Relaxed structures: Fm-3m LiCl(100) on P42/nmc HfO2(001)

5 cells of LiCl(100) on 5 of HfO2(001), with [03-1] along [120]; the film is strained by −0.8% and −0.8% in the plane and +0.8% along its normal. The learned potential PET-MAD placed the film on the substrate, for up to three pairs of terminations. DFT then relaxed up to 6 Å on each side of the interface, with the rest of the substrate held and the rest of the film rigid, and the same atoms of each slab alone.

The interface (40 Cl, 35 Hf, 40 Li and 70 O atoms), relaxed in r2SCAN+rVV10:
185
Lattice="3.5642 7.1284 0 -7.1284 3.5642 0 0 0 51.84" pbc="T T F"
O -5.373 3.572 6.813
O -1.809 3.572 6.813
O 1.755 3.572 6.813
O -1.809 7.136 6.813
O 1.755 7.136 6.813
Hf -1.805 1.789 7.757
Hf -5.369 5.354 7.757
Hf -1.805 5.354 7.757
Hf 1.76 5.354 7.757
Hf -1.805 8.918 7.757
O -0.022 1.791 8.69
O -3.586 5.355 8.69
O -0.022 5.355 8.69
O -3.586 8.92 8.69
O -0.022 8.92 8.69
O -5.367 3.571 9.422
O -1.803 3.571 9.422
O 1.761 3.571 9.422
O -1.803 7.135 9.422
O 1.761 7.135 9.422
Hf -3.588 3.565 10.395
Hf -0.024 3.565 10.395
Hf -3.588 7.129 10.395
Hf -0.024 7.129 10.395
Hf 3.541 7.129 10.395
O -0.004 1.783 11.393
O -3.569 5.347 11.393
O -0.004 5.347 11.393
O -3.569 8.911 11.393
O -0.004 8.911 11.393
O -5.345 3.564 11.991
O -1.78 3.564 11.991
O -5.345 7.129 11.991
O -1.78 7.129 11.991
O 1.784 7.129 11.991
Hf -1.782 1.782 13.005
Hf -5.346 5.346 13.005
Hf -1.782 5.346 13.005
Hf 1.782 5.346 13.005
Hf -1.782 8.911 13.005
O -3.564 1.782 14.043
O 0 1.782 14.043
O -3.564 5.346 14.043
O 0 5.346 14.043
O -3.564 8.911 14.043
O -5.346 3.564 14.543
O -1.782 3.564 14.543
O 1.782 3.564 14.543
O -1.782 7.128 14.543
O 1.782 7.128 14.543
Hf 0 0 15.581
Hf -3.564 3.564 15.581
Hf 0 3.564 15.581
Hf -3.564 7.128 15.581
Hf 0 7.128 15.581
O -3.564 1.782 16.619
O 0 1.782 16.619
O -3.564 5.346 16.619
O 0 5.346 16.619
O -3.564 8.911 16.619
O -5.346 3.564 17.119
O -1.782 3.564 17.119
O 1.782 3.564 17.119
O -1.782 7.128 17.119
O 1.782 7.128 17.119
Hf -1.782 1.782 18.157
Hf -5.346 5.346 18.157
Hf -1.782 5.346 18.157
Hf 1.782 5.346 18.157
Hf -1.782 8.911 18.157
O -3.564 1.816 19.187
O -0.003 1.77 19.152
O -0.006 5.34 19.17
O -3.559 5.391 19.168
O -3.559 8.934 19.151
O -1.766 3.588 19.749
O 1.773 3.585 19.706
O 1.768 7.138 19.747
O -5.319 3.586 19.808
O -1.757 7.188 19.835
Hf 3.538 7.123 20.732
Hf -3.61 7.167 20.713
Hf -3.527 3.579 20.781
Hf 0.004 3.624 20.765
Hf 0.022 7.236 20.823
O 0.158 1.776 21.686
O -3.365 5.401 21.73
O 0.103 5.427 21.745
O -3.561 8.916 21.677
O -3.232 1.853 21.753
O -1.524 3.633 22.442
O -5.232 7.134 22.354
O 1.966 7.147 22.474
O -5.08 3.496 22.588
O -1.452 7.311 22.722
Hf -1.45 1.829 23.338
Hf 1.952 5.337 23.334
Hf -5.086 5.375 23.334
Hf -1.576 5.415 23.393
Hf -1.496 9.024 23.779
O 0.313 1.851 24.285
O -3.362 5.46 24.313
O -3.471 8.891 24.276
O 0.168 5.192 24.394
O -3.091 1.874 24.466
Cl -5.251 2.723 26.302
Li 0.088 4.591 26.361
Li -2.809 2.141 26.473
Cl -4.635 7.549 26.949
Cl -2.359 4.607 27.045
Cl 0.288 6.912 27.068
Cl -0.393 1.764 27.155
Li -5.047 5.15 27.167
Li 2.79 6.518 27.203
Li -2.219 6.952 27.278
Li -0.417 1.891 29.574
Li -2.414 4.565 29.566
Cl -4.958 4.988 29.575
Cl 2.911 6.425 29.608
Li 0.357 6.809 29.603
Cl -2.169 7.199 29.616
Li -4.701 7.525 29.626
Cl -2.897 2.158 29.675
Cl 0.027 4.333 29.699
Li -1.729 9.663 29.835
Cl -0.352 1.817 32.206
Li -2.847 2.173 32.206
Li 0.005 4.311 32.206
Cl -2.49 4.668 32.206
Li -4.985 5.024 32.206
Li 2.856 6.45 32.206
Cl 0.361 6.806 32.206
Li -2.134 7.163 32.206
Cl -4.629 7.519 32.206
Cl -1.777 9.658 32.206
Li -0.352 1.817 34.767
Cl -2.847 2.173 34.767
Cl 0.005 4.311 34.767
Li -2.49 4.668 34.767
Cl -4.985 5.024 34.767
Cl 2.856 6.45 34.767
Li 0.361 6.806 34.767
Cl -2.134 7.163 34.767
Li -4.629 7.519 34.767
Li -1.777 9.658 34.767
Cl -0.352 1.817 37.328
Li -2.847 2.173 37.328
Li 0.005 4.311 37.328
Cl -2.49 4.668 37.328
Li -4.985 5.024 37.328
Li 2.856 6.45 37.328
Cl 0.361 6.806 37.328
Li -2.134 7.163 37.328
Cl -4.629 7.519 37.328
Cl -1.777 9.658 37.328
Li -0.352 1.817 39.888
Cl -2.847 2.173 39.888
Cl 0.005 4.311 39.888
Li -2.49 4.668 39.888
Cl -4.985 5.024 39.888
Cl 2.856 6.45 39.888
Li 0.361 6.806 39.888
Cl -2.134 7.163 39.888
Li -4.629 7.519 39.888
Li -1.777 9.658 39.888
Cl -0.352 1.815 42.421
Cl -2.491 4.666 42.421
Cl 0.361 6.804 42.421
Cl -4.629 7.517 42.421
Cl -1.778 9.656 42.421
Li -2.838 2.178 42.487
Li 0.014 4.316 42.487
Li -4.976 5.029 42.487
Li 2.865 6.455 42.487
Li -2.125 7.168 42.487
Li -0.349 1.819 44.861
Li -2.487 4.67 44.861
Li 0.364 6.809 44.861
Li -4.626 7.522 44.861
Li -1.774 9.66 44.861
Cl -2.845 2.171 45.039
Cl 0.007 4.31 45.039
Cl -4.983 5.023 45.039
Cl 2.858 6.448 45.039
Cl -2.132 7.161 45.039

The strained slab of Fm-3m LiCl(100) alone (40 Cl and 40 Li atoms), relaxed in r2SCAN+rVV10:
80
Lattice="3.5642 7.1284 0 -7.1284 3.5642 0 0 0 32" pbc="T T F"
Cl -0.35 1.824 7.009
Cl -2.493 4.678 7.008
Cl 0.361 6.818 7.005
Cl -4.63 7.53 7.008
Cl -1.777 9.663 7.019
Li -2.855 2.187 7.197
Li 0.005 4.327 7.198
Li -4.987 5.035 7.197
Li 2.858 6.466 7.197
Li -2.138 7.176 7.194
Li -0.351 1.826 9.546
Li -2.493 4.683 9.549
Li 0.361 6.818 9.544
Li -4.628 7.531 9.548
Cl -2.848 2.182 9.628
Cl 0.004 4.321 9.628
Cl -4.987 5.035 9.629
Cl 2.854 6.46 9.629
Cl -2.136 7.172 9.629
Li -1.78 9.668 9.554
Cl -0.353 1.828 12.162
Li -2.848 2.184 12.162
Li 0.003 4.323 12.162
Cl -2.492 4.679 12.162
Li -4.987 5.036 12.162
Li 2.855 6.461 12.162
Cl 0.36 6.818 12.162
Li -2.135 7.174 12.162
Cl -4.63 7.531 12.162
Cl -1.779 9.669 12.162
Li -0.353 1.828 14.723
Cl -2.848 2.184 14.723
Cl 0.003 4.323 14.723
Li -2.492 4.679 14.723
Cl -4.987 5.036 14.723
Cl 2.855 6.461 14.723
Li 0.36 6.818 14.723
Cl -2.135 7.174 14.723
Li -4.63 7.531 14.723
Li -1.779 9.669 14.723
Cl -0.353 1.828 17.284
Li -2.848 2.184 17.284
Li 0.003 4.323 17.284
Cl -2.492 4.679 17.284
Li -4.987 5.036 17.284
Li 2.855 6.461 17.284
Cl 0.36 6.818 17.284
Li -2.135 7.174 17.284
Cl -4.63 7.531 17.284
Cl -1.779 9.669 17.284
Li -0.353 1.828 19.845
Cl -2.848 2.184 19.845
Cl 0.003 4.323 19.845
Li -2.492 4.679 19.845
Cl -4.987 5.036 19.845
Cl 2.855 6.461 19.845
Li 0.36 6.818 19.845
Cl -2.135 7.174 19.845
Li -4.63 7.531 19.845
Li -1.779 9.669 19.845
Cl -0.353 1.826 22.377
Li -2.839 2.189 22.443
Li 0.012 4.328 22.443
Cl -2.492 4.677 22.377
Li -4.978 5.04 22.443
Li 2.864 6.466 22.443
Cl 0.359 6.816 22.377
Li -2.126 7.179 22.443
Cl -4.63 7.529 22.377
Cl -1.779 9.667 22.377
Li -0.35 1.831 24.817
Li -2.488 4.682 24.817
Li 0.363 6.82 24.817
Li -4.627 7.533 24.817
Li -1.776 9.672 24.817
Cl -2.846 2.183 24.995
Cl 0.006 4.321 24.995
Cl -4.984 5.034 24.995
Cl 2.857 6.46 24.995
Cl -2.133 7.173 24.995
